Tetragonal Rb2CsNbSe4 from first principles

Rb2CsNbSe4 was derived from Rb2KNbO4 (I-42m; itself a constructed crystal) by replacing K by Cs, then replacing O by Se.

Structure relaxed by PBEsol in our DFT code. Also run on that structure: the hybrid HSE06 (our DFT code) and the hybrid RS-DDH (our DFT code). Relaxed separately: the machine-learned potential SevenNet-0.

Computing times, on virtual CPUs of a shared AMD EPYC server
Method | k-points | One run
PBEsol (our DFT code) | 5×5×5 | 53 s on 1 CPU
HSE06 (our DFT code) | 3×3×3 | 43 s on 2 CPUs
RS-DDH (our DFT code) | 3×3×3 | 62 s on 2 CPUs
SevenNet-0 | n/a | under 1 s on 1 CPU
One run is the wall time to compute the 8-atom cell from scratch, at fixed geometry with those k-points, plus any analysis of its bands, orbitals and charges, which differs between methods. One run of RS-DDH (our DFT code) leaves out the run for its permittivity.

A machine-learned potential finds that this structure, once disturbed, distorts and gains at least 60 meV per atom. RS-DDH is a range-separated dielectric-dependent hybrid on PBE, with a quarter of exact exchange within the Thomas-Fermi range and a share 1/ε∞ beyond it. By the cell's electronic permittivity in r2SCAN, 1/ε∞ is 31.2%.

Property | Method and value
Band gap (eV) | PBEsol gives 2.07, HSE06 gives 2.94, RS-DDH gives 4.01
Formation energy (eV/atom) | PBEsol gives −1.003, SevenNet-0 gives −1.090
Volume per atom (Å³) | PBEsol gives 45.13, SevenNet-0 gives 48.80
Bulk modulus (GPa) | SevenNet-0 gives 12
Harmonic-mean electron mass (m_e) | PBEsol gives 1.008
Long-wavelength refractive index | PBEsol gives 1.85

In PBEsol the gap is direct; the valence edge is mainly Se p. r2SCAN in our DFT code has no result, as its relaxation didn't settle in 14 steps. r2SCAN in the program VASP has no result, as its relaxation didn't settle in 14 steps.

At 0 K, PBEsol finds a vibration that is very soft or unstable.

data_Rb2CsNbSe4
_symmetry_space_group_name_H-M 'I-42m'
_symmetry_Int_Tables_number 121
_cell_length_a 7.593
_cell_length_b 7.593
_cell_length_c 12.524
_cell_angle_alpha 90
_cell_angle_beta 90
_cell_angle_gamma 90
loop_
_atom_site_label
_atom_site_fract_x
_atom_site_fract_y
_atom_site_fract_z
Se1 0.3146 0.3146 0.1067
Cs1 0 0 0
Rb1 0 0.5 0.25
Nb1 0 0 0.5

Cs has 4 Se at 3.63 Å; Rb has 4 Se at 3.30 Å; Nb has 4 Se at 2.40 Å.